Relaxed structures: Pm-3n Mo3Ga(110) on Pm-3m RuAl(110)

1 cell of Mo3Ga(110) on 3 of RuAl(110), with [001] along [1-11]; the film is strained by +4.5% and +4.5% in the plane and −3.1% along its normal. The learned potential PET-MAD placed the film on the substrate, for up to three pairs of terminations. DFT then relaxed up to 6 Å on each side of the interface, with the rest of the substrate held and the rest of the film rigid, and the same atoms of each slab alone.

The interface (18 Al, 8 Ga, 24 Mo and 18 Ru atoms), relaxed in r2SCAN+rVV10:
68
Lattice="2.9786 4.2124 0 -5.9573 4.2124 0 0 0 38.4" pbc="T T F"
Ru -2.975 2.103 6.857
Ru 0.003 2.103 6.857
Al -4.465 4.21 6.891
Al -1.486 4.21 6.891
Al 1.493 4.21 6.891
Ru -2.975 6.316 6.857
Al -1.487 2.102 8.929
Al -4.466 6.315 8.929
Al -1.487 6.315 8.929
Ru -2.977 4.208 8.963
Ru 0.002 4.208 8.963
Ru -2.977 8.421 8.963
Ru -2.977 2.105 11.032
Ru 0.002 2.105 11.032
Al -4.467 4.211 11.048
Al -1.488 4.211 11.048
Al 1.491 4.211 11.048
Ru -2.977 6.317 11.032
Ru -5.956 4.211 13.136
Ru -2.966 4.223 13.127
Ru -0.01 4.199 13.127
Al -1.515 2.093 13.161
Al -4.467 6.317 13.18
Al -1.461 6.329 13.161
Al -4.422 4.233 15.167
Al -1.488 4.212 15.193
Al 1.446 4.191 15.167
Ru -0.068 2.106 15.3
Ru -2.908 6.318 15.299
Ru -2.977 2.105 15.367
Al -4.466 6.319 17.17
Ru -5.956 4.212 17.261
Ru -2.921 4.123 17.409
Ru -0.055 4.301 17.408
Al -1.388 2.128 17.603
Al -1.587 6.297 17.602
Mo 1.477 3.796 19.23
Mo -4.455 4.631 19.231
Mo -1.491 4.212 19.837
Mo -2.977 2.109 19.917
Mo -0.048 1.599 20.722
Mo -2.928 6.828 20.722
Ga -3.689 4.226 21.673
Ga 0.71 4.201 21.672
Mo -1.51 2.644 22.405
Mo -1.467 5.784 22.406
Mo 0 0.001 23.291
Mo 1.49 2.108 23.299
Mo -2.952 3.674 24.16
Mo -0.026 4.753 24.16
Ga -0.746 2.107 24.971
Ga -2.233 6.319 24.972
Mo 1.496 3.683 25.801
Mo -4.474 4.746 25.799
Mo -2.979 2.108 26.663
Mo -1.489 4.213 26.663
Mo 0.018 1.575 27.524
Mo -2.992 6.862 27.526
Ga -3.736 4.23 28.329
Ga 0.762 4.208 28.331
Mo -1.577 2.701 29.178
Mo -1.399 5.737 29.175
Mo 0.001 0.008 29.979
Mo 1.485 2.112 29.978
Mo -3.05 3.733 30.837
Mo 0.074 4.7 30.837
Ga -0.766 2.135 31.585
Ga -2.21 6.298 31.581

The strained slab of Pm-3n Mo3Ga(110) alone (8 Ga and 24 Mo atoms), relaxed in r2SCAN+rVV10:
32
Lattice="2.9786 4.2124 0 -5.9573 4.2124 0 0 0 25.6" pbc="T T F"
Mo 0.98 3.568 6.594
Mo -4.411 4.223 6.594
Mo -1.466 4.175 7.466
Mo -0.046 6.33 7.467
Mo 0.12 1.568 7.971
Mo -3.032 6.956 7.97
Ga 0.806 4.246 9.066
Ga -3.715 4.283 9.066
Mo -1.459 2.655 9.797
Mo -1.482 5.83 9.798
Mo 1.487 2.104 10.684
Mo 2.975 4.212 10.684
Mo -2.947 3.658 11.535
Mo -0.04 4.761 11.535
Ga -0.747 2.107 12.35
Ga -2.235 6.319 12.352
Mo 1.494 3.683 13.181
Mo -4.475 4.746 13.178
Mo -2.98 2.108 14.042
Mo -1.49 4.213 14.042
Mo 0.017 1.575 14.904
Mo -2.993 6.862 14.905
Ga -3.738 4.23 15.709
Ga 0.761 4.208 15.71
Mo -1.578 2.702 16.557
Mo -1.4 5.738 16.555
Mo 0 0.008 17.359
Mo 1.484 2.112 17.357
Mo -3.051 3.733 18.217
Mo 0.072 4.701 18.217
Ga -0.768 2.135 18.965
Ga -2.212 6.299 18.96

The interface (18 Al, 8 Ga, 24 Mo and 18 Ru atoms), relaxed in r2SCAN+rVV10:
68
Lattice="2.9786 4.2124 0 -5.9573 4.2124 0 0 0 38.4" pbc="T T F"
Ru -2.975 2.103 6.662
Ru 0.003 2.103 6.662
Al -4.465 4.21 6.696
Al -1.486 4.21 6.696
Al 1.493 4.21 6.696
Ru -2.975 6.316 6.662
Al -1.487 2.102 8.734
Al -4.466 6.315 8.734
Al -1.487 6.315 8.734
Ru -2.977 4.208 8.768
Ru 0.002 4.208 8.768
Ru -2.977 8.421 8.768
Ru -2.977 2.105 10.837
Ru 0.002 2.105 10.837
Ru -2.977 6.317 10.837
Al -4.467 4.211 10.853
Al -1.488 4.211 10.853
Al 1.491 4.211 10.853
Ru 0.007 4.216 12.949
Ru 2.968 4.213 12.949
Al -4.454 6.309 12.907
Al -1.475 2.115 12.958
Ru -2.983 4.207 12.963
Al -1.513 6.316 12.973
Ru 0.116 2.15 15.046
Al -4.531 4.161 15.035
Al -1.468 4.223 15.04
Ru -0.006 6.321 15.044
Al 1.513 4.289 15.057
Ru -3.085 6.302 15.118
Al -1.324 2.186 16.927
Al -1.601 6.285 17.029
Ru -3.033 4.143 17.157
Ru -0.053 0.08 17.317
Ru 0.057 4.243 17.293
Al -4.39 6.349 17.632
Ga -2.746 2.05 18.832
Mo -4.715 3.782 19.3
Mo -1.766 4.583 19.284
Mo -0.219 2.119 19.979
Mo 1.31 4.137 19.979
Mo -3.23 5.832 20.838
Mo -3.275 2.739 21.133
Ga -5.506 4.264 21.79
Ga -0.974 4.254 21.777
Mo -1.703 1.572 22.589
Mo 1.207 2.667 22.554
Mo -3.236 4.259 23.472
Mo -1.763 6.352 23.48
Mo -0.258 0.559 24.315
Mo -0.24 3.704 24.314
Ga -2.483 2.13 25.146
Ga -3.974 6.343 25.145
Mo -4.711 3.706 25.975
Mo -1.744 4.769 25.973
Mo -0.26 2.136 26.819
Mo 1.235 4.246 26.821
Mo -3.223 2.66 27.721
Mo -3.205 5.807 27.681
Ga -5.47 4.25 28.464
Ga -1.009 4.253 28.488
Mo 1.147 2.726 29.348
Mo -1.677 1.564 29.505
Mo -3.254 4.324 30.099
Mo -1.831 6.345 30.095
Mo -0.262 3.724 30.928
Mo -0.095 0.438 30.967
Ga -4.018 6.375 31.804

The strained slab of Pm-3n Mo3Ga(110) alone (8 Ga and 24 Mo atoms), relaxed in r2SCAN+rVV10:
32
Lattice="2.9786 4.2124 0 -5.9573 4.2124 0 0 0 26.88" pbc="T T F"
Ga -2.576 2.154 6.795
Mo -1.556 4.622 7.607
Mo -1.958 7.683 7.628
Mo -0.377 2.138 8.483
Mo 1.169 4.316 8.48
Mo -3.155 5.812 9.057
Mo -3.334 2.717 9.244
Ga -5.465 4.273 10.075
Ga -1.039 4.27 10.127
Mo -1.715 1.605 10.904
Mo 1.216 2.671 10.859
Mo -3.261 4.245 11.764
Mo -1.759 6.35 11.765
Mo -0.273 0.557 12.608
Mo -0.255 3.702 12.606
Ga -2.498 2.128 13.439
Ga -3.989 6.34 13.437
Mo -4.726 3.704 14.267
Mo -1.759 4.767 14.265
Mo -0.275 2.134 15.112
Mo 1.22 4.243 15.113
Mo -3.238 2.658 16.013
Mo -3.221 5.805 15.974
Ga -5.485 4.248 16.757
Ga -1.024 4.25 16.781
Mo 1.132 2.724 17.641
Mo -1.693 1.562 17.797
Mo -3.269 4.322 18.391
Mo -1.846 6.343 18.388
Mo -0.277 3.722 19.221
Mo -0.11 0.436 19.26
Ga -4.033 6.373 20.097

The interface (18 Al, 8 Ga, 24 Mo and 18 Ru atoms), relaxed in r2SCAN+rVV10:
68
Lattice="2.9786 4.2124 0 -5.9573 4.2124 0 0 0 38.4" pbc="T T F"
Ru -2.975 2.103 6.95
Ru 0.003 2.103 6.95
Ru -2.975 6.316 6.95
Al -4.465 4.21 6.984
Al -1.486 4.21 6.984
Al 1.493 4.21 6.984
Al -1.487 2.102 9.022
Al -4.466 6.315 9.022
Al -1.487 6.315 9.022
Ru -2.977 4.208 9.056
Ru 0.002 4.208 9.056
Ru -2.977 8.421 9.056
Ru -2.977 2.105 11.125
Ru 0.002 2.105 11.125
Al -4.467 4.211 11.141
Al -1.488 4.211 11.141
Al 1.491 4.211 11.141
Ru -2.977 6.317 11.125
Al -1.516 2.1 13.209
Al -4.439 6.322 13.209
Al -1.488 6.317 13.233
Ru -5.949 4.217 13.255
Ru -2.978 4.211 13.273
Ru -0.006 4.204 13.255
Ru 0.001 2.105 15.261
Ru -2.983 2.116 15.356
Al -4.484 4.193 15.394
Al -1.472 4.229 15.394
Al 1.49 4.211 15.357
Ru -2.972 6.306 15.356
Al -1.372 2.146 17.211
Al 1.373 2.064 17.211
Al -1.489 6.317 17.4
Ru -2.978 4.211 17.632
Ru 2.911 4.162 17.678
Ru 0.068 4.26 17.678
Ga -2.508 2.063 19.317
Ga -3.449 6.358 19.316
Mo -4.473 3.861 19.836
Mo -1.484 4.56 19.835
Mo 0 2.103 20.671
Mo 1.489 4.21 20.683
Mo -3.066 2.679 21.674
Mo -2.893 5.741 21.674
Ga -5.231 4.228 22.411
Ga -0.727 4.193 22.41
Mo -1.452 1.553 23.215
Mo 1.452 2.655 23.214
Mo -2.979 4.209 24.114
Mo -1.49 6.317 24.128
Mo -0.01 0.531 24.964
Mo 0.008 3.676 24.962
Ga -2.235 2.102 25.795
Ga -3.726 6.315 25.793
Mo -4.463 3.678 26.623
Mo -1.497 4.741 26.621
Mo -0.005 2.108 27.494
Mo 1.486 4.209 27.45
Mo -2.981 2.628 28.358
Mo -2.976 5.805 28.353
Ga -5.254 4.206 29.082
Ga -0.702 4.228 29.092
Mo -1.386 1.56 30.14
Mo 1.394 2.648 30.141
Mo -1.513 6.319 30.632
Mo -2.985 4.207 30.664
Mo 0.421 0.688 31.525
Mo -0.429 3.483 31.525

The strained slab of Pm-3n Mo3Ga(110) alone (8 Ga and 24 Mo atoms), relaxed in r2SCAN+rVV10:
32
Lattice="2.9786 4.2124 0 -5.9573 4.2124 0 0 0 25.6" pbc="T T F"
Ga -2.289 2.139 6.646
Ga -3.675 6.277 6.648
Mo -4.532 3.714 7.381
Mo -1.432 4.702 7.381
Mo -0.003 2.101 8.21
Mo 1.486 4.208 8.21
Mo -3.074 2.695 9.046
Mo -2.889 5.721 9.047
Ga -5.225 4.216 9.886
Ga -0.737 4.2 9.885
Mo -1.466 1.553 10.682
Mo 1.46 2.648 10.682
Mo -2.981 4.205 11.56
Mo -1.493 6.312 11.563
Mo -0.013 0.527 12.409
Mo 0.005 3.672 12.407
Ga -2.238 2.098 13.24
Ga -3.729 6.31 13.238
Mo -4.466 3.674 14.069
Mo -1.499 4.737 14.066
Mo -0.007 2.103 14.939
Mo 1.483 4.204 14.896
Mo -2.983 2.624 15.803
Mo -2.979 5.801 15.799
Ga -5.257 4.201 16.527
Ga -0.705 4.223 16.538
Mo -1.388 1.556 17.585
Mo 1.391 2.644 17.586
Mo -2.988 4.202 18.109
Mo -1.516 6.315 18.078
Mo 0.418 0.683 18.97
Mo -0.432 3.478 18.97
